Relaxed structures from a DFT study of F on O's site next to a vacancy of O in Si2N2O (Cmc21)

They can include metastable forms, forms that only their symmetry keeps from distorting, and reference structures, such as a clean host or a free molecule. Many lattices were held, and may come from another functional. Learned potentials proposed many of the starting structures, and made any amorphous part.

A supercell with the defect (1 F, 32 N, 14 O and 32 Si atoms, charge +1), relaxed in r2SCAN:
79
Lattice="8.8847 5.501 0 4.4423 -8.2515 4.8559 4.4423 2.7505 -9.7118" pbc="T T T"
Si 7.249 -0.869 -7.318
Si 11.747 1.895 -7.279
Si 6.198 1.97 -7.299
Si 10.527 4.649 -7.315
O 8.937 4.369 -7.12
F 4.451 1.669 -7.039
N 6.904 0.655 -6.523
N 10.783 0.674 -6.541
N 6.438 3.448 -6.523
N 11.406 3.415 -6.522
N 15.216 3.42 -6.526
N 10.869 6.17 -6.516
Si 11.784 -1.925 -4.865
Si 10.451 0.817 -4.86
Si 16.195 0.855 -4.862
Si 5.982 -1.927 -4.848
Si 7.306 0.809 -4.839
Si 6.043 3.589 -4.838
Si 11.74 3.566 -4.841
Si 10.448 6.335 -4.834
O 8.882 -4.333 -4.603
O 13.377 -1.685 -4.595
O 8.875 1.13 -4.617
O 13.304 3.919 -4.578
N 6.354 -3.439 -4.092
N 11.386 -3.427 -4.104
N 6.925 -0.696 -4.101
N 10.857 -0.685 -4.106
N 15.842 -0.676 -4.106
N 6.388 2.066 -4.103
N 11.367 2.058 -4.095
N 10.8 4.815 -4.105
Si 5.96 -3.557 -2.42
Si 11.8 -3.541 -2.444
Si 7.319 -0.847 -2.432
Si 10.439 -0.842 -2.442
Si 16.034 -0.777 -2.44
Si 6.057 1.907 -2.414
Si 11.707 1.897 -2.413
Si 10.46 4.678 -2.425
O 8.879 -1.25 -2.209
O 4.479 1.585 -2.156
O 13.286 1.552 -2.157
O 8.895 4.357 -2.145
N 6.93 -4.797 -1.668
N 11.408 -2.05 -1.678
N 6.336 -2.05 -1.672
N 1.958 0.687 -1.676
N 7.043 0.688 -1.68
N 10.713 0.687 -1.678
N 6.417 3.43 -1.684
N 11.378 3.427 -1.679
Si 7.324 -4.661 0.017
Si 2.834 -1.965 -0.008
Si 6.005 -1.911 0.012
Si 11.741 -1.884 0.002
Si 7.561 0.803 -0.013
Si 10.192 0.81 -0.014
Si 1.569 0.853 -0.013
Si 6.072 3.536 -0.015
O 8.905 -4.34 0.199
O 13.322 -1.544 0.24
O 4.409 -1.673 0.301
N 1.934 -0.676 0.745
N 6.986 -0.682 0.746
N 10.736 -0.685 0.746
N 6.975 -6.188 0.752
N 6.393 -3.43 0.753
N 11.411 -3.417 0.754
N 6.592 2.07 0.755
N 11.187 2.063 0.75
Si 7.348 -6.331 2.432
Si 5.984 -3.592 2.417
Si 11.774 -3.567 2.428
Si 10.42 -0.849 2.432
O 4.394 -3.922 2.592
O 8.864 -1.209 2.719
N 6.947 -4.816 3.176
N 11.389 -2.06 3.181

A supercell with the defect (1 F, 32 N, 14 O and 32 Si atoms, charge +1), relaxed in HSE06:
79
Lattice="8.8847 5.501 0 4.4423 -8.2515 4.8559 4.4423 2.7505 -9.7118" pbc="T T T"
Si 7.249 -0.866 -7.317
Si 11.744 1.898 -7.278
Si 6.202 1.97 -7.297
Si 10.528 4.652 -7.315
F 4.451 1.682 -7.059
O 8.936 4.387 -7.133
N 6.896 0.653 -6.519
N 10.796 0.67 -6.537
N 6.449 3.444 -6.518
N 11.392 3.412 -6.517
N 15.23 3.417 -6.521
N 10.876 6.167 -6.512
Si 11.781 -1.927 -4.863
Si 10.454 0.814 -4.859
Si 16.193 0.852 -4.86
Si 5.985 -1.929 -4.846
Si 7.305 0.807 -4.837
Si 6.044 3.587 -4.837
Si 11.738 3.564 -4.84
Si 10.449 6.333 -4.832
O 8.882 -4.357 -4.612
O 13.377 -1.702 -4.606
O 8.876 1.108 -4.626
O 13.305 3.898 -4.589
N 6.367 -3.435 -4.087
N 11.373 -3.423 -4.099
N 6.912 -0.691 -4.095
N 10.869 -0.682 -4.1
N 15.827 -0.673 -4.102
N 6.402 2.07 -4.098
N 11.355 2.062 -4.09
N 10.813 4.819 -4.1
Si 5.961 -3.555 -2.419
Si 11.797 -3.539 -2.443
Si 7.316 -0.844 -2.43
Si 10.44 -0.84 -2.44
Si 16.03 -0.778 -2.438
Si 6.06 1.909 -2.413
Si 11.704 1.899 -2.412
Si 10.463 4.68 -2.424
O 8.879 -1.233 -2.218
O 4.479 1.603 -2.17
O 13.285 1.569 -2.17
O 8.894 4.376 -2.16
N 6.918 -4.802 -1.663
N 6.346 -2.053 -1.668
N 11.397 -2.054 -1.673
N 1.97 0.683 -1.671
N 7.036 0.687 -1.674
N 10.72 0.685 -1.672
N 6.429 3.426 -1.679
N 11.366 3.423 -1.673
Si 7.321 -4.664 0.017
Si 2.833 -1.968 -0.006
Si 6.007 -1.912 0.013
Si 11.737 -1.886 0.004
Si 1.572 0.85 -0.011
Si 7.56 0.802 -0.011
Si 10.194 0.808 -0.012
Si 6.073 3.533 -0.014
O 8.904 -4.362 0.186
O 13.32 -1.563 0.232
O 4.411 -1.689 0.291
N 1.949 -0.673 0.75
N 6.978 -0.677 0.749
N 10.744 -0.68 0.75
N 6.961 -6.184 0.757
N 6.405 -3.425 0.758
N 11.397 -3.412 0.758
N 6.603 2.073 0.76
N 11.177 2.067 0.755
Si 7.346 -6.328 2.433
Si 5.987 -3.59 2.418
Si 11.77 -3.564 2.429
Si 10.423 -0.845 2.433
O 4.395 -3.905 2.58
O 8.864 -1.186 2.708
N 6.936 -4.819 3.181
N 11.378 -2.063 3.185

A supercell with the defect (1 F, 32 N, 14 O and 32 Si atoms, charge +1), relaxed in PBEsol:
79
Lattice="8.8847 5.501 0 4.4423 -8.2515 4.8559 4.4423 2.7505 -9.7118" pbc="T T T"
Si 7.245 -0.876 -7.324
Si 11.75 1.886 -7.282
Si 6.193 1.967 -7.304
Si 10.531 4.644 -7.321
O 8.943 4.333 -7.112
F 4.452 1.634 -7.023
N 6.918 0.654 -6.531
N 10.761 0.677 -6.55
N 11.43 3.416 -6.529
N 15.188 3.422 -6.533
N 6.425 3.452 -6.529
N 10.857 6.17 -6.523
Si 11.789 -1.92 -4.868
Si 10.447 0.822 -4.862
Si 16.198 0.865 -4.865
Si 5.973 -1.92 -4.848
Si 7.311 0.814 -4.842
Si 6.042 3.597 -4.838
Si 11.745 3.572 -4.841
Si 10.445 6.342 -4.836
O 8.88 -4.292 -4.583
O 13.381 -1.662 -4.571
O 8.876 1.167 -4.593
O 13.303 3.961 -4.55
N 6.333 -3.44 -4.099
N 11.401 -3.43 -4.113
N 6.944 -0.699 -4.109
N 10.842 -0.688 -4.114
N 15.86 -0.675 -4.117
N 6.37 2.063 -4.111
N 11.388 2.054 -4.102
N 10.779 4.811 -4.114
Si 5.954 -3.562 -2.42
Si 11.808 -3.546 -2.447
Si 7.324 -0.851 -2.433
Si 10.434 -0.848 -2.444
Si 16.042 -0.78 -2.444
Si 6.054 1.901 -2.416
Si 11.712 1.889 -2.414
Si 10.456 4.673 -2.428
O 8.88 -1.285 -2.185
O 13.287 1.515 -2.134
O 4.48 1.552 -2.133
O 8.895 4.321 -2.118
N 6.95 -4.79 -1.675
N 6.315 -2.043 -1.679
N 11.428 -2.046 -1.685
N 1.94 0.691 -1.687
N 7.062 0.692 -1.688
N 10.695 0.689 -1.685
N 6.4 3.434 -1.695
N 11.397 3.429 -1.689
Si 7.332 -4.654 0.016
Si 2.832 -1.963 -0.011
Si 5.997 -1.904 0.011
Si 11.748 -1.875 0
Si 7.578 0.805 -0.016
Si 10.173 0.811 -0.017
Si 1.562 0.861 -0.017
Si 6.073 3.54 -0.018
O 8.908 -4.299 0.221
O 4.403 -1.652 0.328
O 13.324 -1.502 0.259
N 6.996 -6.191 0.743
N 6.377 -3.431 0.745
N 11.435 -3.417 0.745
N 1.914 -0.676 0.733
N 6.997 -0.682 0.739
N 10.718 -0.687 0.738
N 6.6 2.071 0.747
N 11.179 2.062 0.742
Si 7.354 -6.335 2.43
Si 5.975 -3.599 2.413
Si 11.78 -3.57 2.426
Si 10.41 -0.857 2.428
O 4.387 -3.961 2.6
O 8.861 -1.255 2.735
N 6.961 -4.812 3.168
N 11.407 -2.054 3.171

A supercell with the defect (1 F, 32 N, 14 O and 32 Si atoms, charge +1), relaxed in RPBE:
79
Lattice="8.8847 5.501 0 4.4423 -8.2515 4.8559 4.4423 2.7505 -9.7118" pbc="T T T"
Si 7.245 -0.886 -7.326
Si 11.756 1.875 -7.282
Si 6.193 1.963 -7.306
Si 10.532 4.635 -7.323
O 8.947 4.281 -7.105
F 4.452 1.579 -6.999
N 10.733 0.681 -6.558
N 6.946 0.658 -6.539
N 11.46 3.419 -6.536
N 15.157 3.426 -6.542
N 6.405 3.458 -6.536
N 10.83 6.174 -6.531
Si 11.796 -1.91 -4.87
Si 10.44 0.833 -4.862
Si 16.203 0.878 -4.866
Si 5.966 -1.91 -4.848
Si 7.318 0.824 -4.842
Si 6.037 3.606 -4.838
Si 11.753 3.581 -4.841
Si 10.44 6.351 -4.836
O 8.879 -4.233 -4.57
O 13.384 -1.615 -4.552
O 8.876 1.224 -4.576
O 13.303 4.016 -4.532
N 11.425 -3.433 -4.123
N 6.973 -0.705 -4.12
N 10.817 -0.692 -4.123
N 15.888 -0.675 -4.124
N 11.416 2.049 -4.11
N 6.341 2.058 -4.119
N 15.189 2.057 -4.107
N 10.751 4.806 -4.123
Si 5.947 -3.568 -2.419
Si 11.818 -3.553 -2.45
Si 7.332 -0.861 -2.434
Si 10.43 -0.858 -2.445
Si 16.043 -0.783 -2.445
Si 6.047 1.892 -2.416
Si 11.718 1.88 -2.413
Si 10.448 4.664 -2.43
O 8.882 -1.334 -2.172
O 4.48 1.502 -2.111
O 13.287 1.47 -2.113
O 8.894 4.27 -2.1
N 6.975 -4.784 -1.683
N 6.291 -2.036 -1.688
N 11.457 -2.04 -1.694
N 1.914 0.696 -1.696
N 7.087 0.696 -1.698
N 10.671 0.692 -1.695
N 6.373 3.439 -1.704
N 11.42 3.434 -1.698
Si 7.339 -4.644 0.015
Si 2.831 -1.953 -0.012
Si 5.989 -1.895 0.01
Si 11.756 -1.866 0
Si 7.588 0.81 -0.018
Si 10.162 0.815 -0.019
Si 1.553 0.874 -0.019
Si 6.072 3.551 -0.019
O 8.91 -4.244 0.24
O 4.398 -1.607 0.344
O 13.326 -1.451 0.277
N 7.025 -6.196 0.734
N 6.352 -3.436 0.736
N 11.463 -3.422 0.736
N 1.885 -0.677 0.726
N 7.014 -0.687 0.733
N 10.698 -0.694 0.731
N 6.596 2.072 0.741
N 11.183 2.062 0.736
Si 7.361 -6.344 2.429
Si 5.967 -3.607 2.411
Si 11.786 -3.578 2.425
Si 10.403 -0.868 2.427
O 4.384 -4.014 2.61
O 8.861 -1.312 2.748
N 6.984 -4.807 3.158
N 11.432 -2.049 3.163
